Relaxed structures from a DFT study of acetic acid adsorbed on bare In0.5Ga0.5As(110)

They can include metastable forms and reference structures, such as a clean host or a free molecule. Learned potentials proposed many of the starting structures, and made any amorphous part.

A slab (30 As, 2 C, 15 Ga, 4 H, 15 In and 2 O atoms), relaxed in r2SCAN+rVV10 with the first 24 atoms held:
68
Lattice="10.1604 0 0 -0.0606 14.3474 0 0 0 30" pbc="T T F"
As 9.29 2.441 5
As 2.495 7.223 5.001
As 5.863 12.005 5.002
As 2.868 0.101 5.187
As 6.235 4.884 5.186
As 9.6 9.665 5.185
In 0.324 0.246 5.726
In 3.692 5.027 5.726
In 7.057 9.808 5.729
Ga 7.025 2.679 5.833
Ga 0.23 7.46 5.834
Ga 3.598 12.243 5.835
As 5.894 1.146 7.337
In 0.028 3.471 7.277
As 9.26 5.927 7.338
In 3.393 8.253 7.279
As 2.467 10.711 7.339
In 6.761 13.036 7.279
Ga 3.418 1.101 7.382
Ga 6.785 5.884 7.382
Ga -0.008 10.668 7.379
As 2.648 3.445 7.492
As 6.013 8.226 7.495
As 9.381 13.01 7.493
As 5.923 4.766 9.436
As 9.29 9.551 9.435
As 2.501 14.33 9.434
In 6.84 2.305 9.489
As 9.467 2.268 9.531
Ga 3.439 4.693 9.483
In 0.057 7.099 9.479
As 2.681 7.06 9.546
Ga 6.805 9.475 9.49
As 6.051 11.841 9.537
In 3.429 11.878 9.477
Ga 0.019 14.25 9.487
As 2.532 3.494 11.456
As 5.906 8.318 11.498
As 9.273 13.086 11.478
As 6.063 1.012 11.633
Ga 0.068 3.452 11.584
As 9.423 5.794 11.614
Ga 3.437 8.287 11.585
As 2.667 10.622 11.614
Ga 6.807 13.016 11.603
In 3.433 1.029 11.708
In 6.798 5.854 11.688
In 0.049 10.635 11.674
Ga 7.128 2.591 13.131
Ga 0.302 7.368 13.125
In 0.305 0.255 13.249
In 3.682 4.971 13.23
In 7.041 9.855 13.257
Ga 3.647 12.04 13.369
As 2.651 7.305 13.731
As 9.47 2.603 13.78
As 6.067 12.193 13.791
As 6.146 4.647 13.97
As 9.519 9.434 13.952
As 2.703 14.228 13.987
O 3.196 10.687 14.834
H 2.612 8.664 15.643
C 2.509 10.531 15.85
H 0.889 11.812 16.14
O 2.294 9.329 16.318
H 2.447 12.54 16.547
C 1.859 11.627 16.611
H 1.685 11.33 17.642

A slab (30 As, 2 C, 15 Ga, 4 H, 15 In and 2 O atoms), relaxed in r2SCAN+rVV10 with the first 24 atoms held:
68
Lattice="10.1604 0 0 -0.0606 14.3474 0 0 0 30" pbc="T T F"
As 9.29 2.441 5
As 2.495 7.223 5.001
As 5.863 12.005 5.002
As 2.868 0.101 5.187
As 6.235 4.884 5.186
As 9.6 9.665 5.185
In 0.324 0.246 5.726
In 3.692 5.027 5.726
In 7.057 9.808 5.729
Ga 7.025 2.679 5.833
Ga 0.23 7.46 5.834
Ga 3.598 12.243 5.835
As 5.894 1.146 7.337
In 0.028 3.471 7.277
As 9.26 5.927 7.338
In 3.393 8.253 7.279
As 2.467 10.711 7.339
In 6.761 13.036 7.279
Ga 3.418 1.101 7.382
Ga 6.785 5.884 7.382
Ga -0.008 10.668 7.379
As 2.648 3.445 7.492
As 6.013 8.226 7.495
As 9.381 13.01 7.493
As 5.928 4.772 9.442
As 9.296 9.541 9.432
As 2.495 14.333 9.433
In 6.848 2.317 9.482
As 9.473 2.28 9.545
Ga 3.443 4.694 9.482
In 0.056 7.081 9.491
As 2.68 7.058 9.535
Ga 6.811 9.463 9.49
As 6.043 11.831 9.533
In 3.418 11.878 9.482
Ga 0.013 14.262 9.478
As 2.562 3.555 11.477
As 5.904 8.296 11.482
As 9.263 13.07 11.456
As 6.057 1.014 11.619
Ga 0.107 3.48 11.586
As 9.44 5.809 11.65
Ga 3.439 8.234 11.598
As 2.649 10.586 11.624
Ga 6.798 13.02 11.585
In 3.43 1.091 11.675
In 6.808 5.835 11.712
In 0.022 10.618 11.685
Ga 7.075 2.595 13.141
Ga 3.704 12.163 13.127
In 0.297 0.222 13.22
Ga 0.359 7.389 13.151
In 7.04 9.821 13.24
In 3.599 4.978 13.395
As 9.43 2.554 13.738
As 2.698 7.402 13.781
As 6.044 12.169 13.782
As 2.707 14.219 13.949
As 6.138 4.648 13.981
As 9.51 9.442 13.968
O 2.354 3.904 14.958
H 0.583 2.76 15.749
C 2.414 3.139 15.921
H 4.054 1.87 16.151
O 1.326 2.555 16.374
H 4.402 3.562 16.545
C 3.662 2.77 16.637
H 3.457 2.53 17.677

A slab (30 As, 2 C, 15 Ga, 4 H, 15 In and 2 O atoms), relaxed in r2SCAN+rVV10 with the first 24 atoms held:
68
Lattice="10.1604 0 0 -0.0606 14.3474 0 0 0 30" pbc="T T F"
As 9.29 2.441 5
As 2.495 7.223 5.001
As 5.863 12.005 5.002
As 2.868 0.101 5.187
As 6.235 4.884 5.186
As 9.6 9.665 5.185
In 0.324 0.246 5.726
In 3.692 5.027 5.726
In 7.057 9.808 5.729
Ga 7.025 2.679 5.833
Ga 0.23 7.46 5.834
Ga 3.598 12.243 5.835
As 5.894 1.146 7.337
In 0.028 3.471 7.277
As 9.26 5.927 7.338
In 3.393 8.253 7.279
As 2.467 10.711 7.339
In 6.761 13.036 7.279
Ga 3.418 1.101 7.382
Ga 6.785 5.884 7.382
Ga -0.008 10.668 7.379
As 2.648 3.445 7.492
As 6.013 8.226 7.495
As 9.381 13.01 7.493
As 5.928 4.757 9.434
As 9.289 9.55 9.431
As 2.501 14.338 9.442
In 6.851 2.298 9.491
As 9.475 2.276 9.534
Ga 3.444 4.68 9.489
As 2.676 7.048 9.533
In 0.051 7.095 9.481
Ga 6.806 9.48 9.479
As 6.045 11.845 9.546
In 3.42 11.882 9.484
Ga 0.016 14.259 9.483
As 2.537 3.513 11.481
As 5.896 8.286 11.456
As 9.294 13.119 11.476
As 6.073 1.025 11.649
Ga 0.071 3.45 11.598
As 9.442 5.801 11.623
Ga 3.431 8.236 11.585
As 2.628 10.578 11.62
Ga 6.84 13.044 11.587
In 3.441 1.052 11.712
In 6.816 5.835 11.686
In 0.002 10.654 11.674
Ga 0.337 7.379 13.127
Ga 3.646 12.159 13.142
Ga 7.152 2.605 13.151
In 3.673 5.037 13.239
In 7.03 9.786 13.22
In 0.231 0.193 13.395
As 6.001 12.118 13.739
As 9.491 2.618 13.782
As 2.677 7.385 13.782
As 9.499 9.434 13.948
As 6.143 4.658 13.968
As 2.71 14.213 13.981
O 9.088 13.459 14.957
H 7.317 12.317 15.749
C 9.148 12.693 15.918
H 0.621 11.416 16.157
O 8.061 12.109 16.372
H 0.98 13.11 16.532
C 0.236 12.324 16.634
H 0.032 12.094 17.677

A slab (30 As, 2 C, 15 Ga, 4 H, 15 In and 2 O atoms), relaxed in r2SCAN+rVV10 with the first 24 atoms held:
68
Lattice="10.1604 0 0 -0.0606 14.3474 0 0 0 30" pbc="T T F"
As 9.29 2.441 5
As 2.495 7.223 5.001
As 5.863 12.005 5.002
As 2.868 0.101 5.187
As 6.235 4.884 5.186
As 9.6 9.665 5.185
In 0.324 0.246 5.726
In 3.692 5.027 5.726
In 7.057 9.808 5.729
Ga 7.025 2.679 5.833
Ga 0.23 7.46 5.834
Ga 3.598 12.243 5.835
As 5.894 1.146 7.337
In 0.028 3.471 7.277
As 9.26 5.927 7.338
In 3.393 8.253 7.279
As 2.467 10.711 7.339
In 6.761 13.036 7.279
Ga 3.418 1.101 7.382
Ga 6.785 5.884 7.382
Ga -0.008 10.668 7.379
As 2.648 3.445 7.492
As 6.013 8.226 7.495
As 9.381 13.01 7.493
As 5.923 4.768 9.44
As 9.296 9.554 9.435
As 2.497 14.329 9.437
In 6.852 2.315 9.479
As 9.477 2.276 9.546
Ga 3.439 4.691 9.488
In 0.066 7.105 9.462
As 2.687 7.058 9.538
Ga 6.813 9.467 9.489
As 6.041 11.833 9.534
In 3.414 11.868 9.492
Ga 0.012 14.256 9.484
As 2.538 3.531 11.495
As 5.909 8.303 11.483
As 9.268 13.062 11.463
As 6.062 1.011 11.617
Ga 0.068 3.505 11.586
As 9.459 5.839 11.582
Ga 3.444 8.235 11.602
As 2.636 10.576 11.639
Ga 6.804 13.014 11.589
In 3.436 1.07 11.687
In 6.845 5.851 11.68
In 0.006 10.597 11.715
Ga 7.092 2.59 13.13
Ga 3.705 12.155 13.135
In 0.315 0.201 13.233
In 3.689 5.058 13.25
Ga 0.271 7.256 13.332
In 7.043 9.812 13.26
As 9.442 2.535 13.742
As 2.692 7.392 13.784
As 6.045 12.164 13.784
As 6.161 4.655 13.964
As 9.503 9.434 13.99
As 2.721 14.213 13.969
O 9.866 5.901 14.749
H 9.708 3.869 15.681
C 10.045 5.697 15.954
O 9.901 4.492 16.44
H 1.289 7.085 16.657
H 9.786 7.614 16.795
C 0.281 6.752 16.92
H 0.262 6.388 17.942

A slab (30 As, 15 Ga and 15 In atoms), relaxed in r2SCAN+rVV10 with the first 24 atoms held:
60
Lattice="10.1604 0 0 -0.0606 14.3474 0 0 0 26" pbc="T T F"
As 9.29 2.441 5
As 2.495 7.223 5.001
As 5.863 12.005 5.002
As 2.868 0.101 5.187
As 6.235 4.884 5.186
As 9.6 9.665 5.185
In 0.324 0.246 5.726
In 3.692 5.027 5.726
In 7.057 9.808 5.729
Ga 7.025 2.679 5.833
Ga 0.23 7.46 5.834
Ga 3.598 12.243 5.835
As 5.894 1.146 7.337
In 0.028 3.471 7.277
As 9.26 5.927 7.338
In 3.393 8.253 7.279
As 2.467 10.711 7.339
In 6.761 13.036 7.279
Ga 3.418 1.101 7.382
Ga 6.785 5.884 7.382
Ga -0.008 10.668 7.379
As 2.648 3.445 7.492
As 6.013 8.226 7.495
As 9.381 13.01 7.493
As 5.927 4.768 9.438
As 9.293 9.55 9.434
As 2.499 14.331 9.437
In 6.846 2.309 9.485
As 9.472 2.271 9.533
Ga 3.443 4.689 9.486
In 0.053 7.092 9.485
As 2.678 7.055 9.535
Ga 6.809 9.471 9.487
As 6.045 11.837 9.535
In 3.421 11.874 9.486
Ga 0.014 14.254 9.486
As 2.536 3.522 11.479
As 5.902 8.306 11.48
As 9.268 13.086 11.478
As 6.071 1.019 11.632
Ga 0.071 3.456 11.588
As 9.438 5.801 11.632
Ga 3.436 8.242 11.591
As 2.644 10.586 11.633
Ga 6.802 13.022 11.591
In 3.445 1.064 11.691
In 6.811 5.849 11.694
In 0.018 10.629 11.69
Ga 7.131 2.6 13.138
Ga 0.337 7.381 13.139
Ga 3.704 12.169 13.141
In 0.304 0.256 13.243
In 3.672 5.04 13.244
In 7.04 9.824 13.246
As 9.474 2.602 13.783
As 2.679 7.385 13.786
As 6.048 12.169 13.786
As 6.142 4.652 13.967
As 9.509 9.435 13.966
As 2.714 14.221 13.97
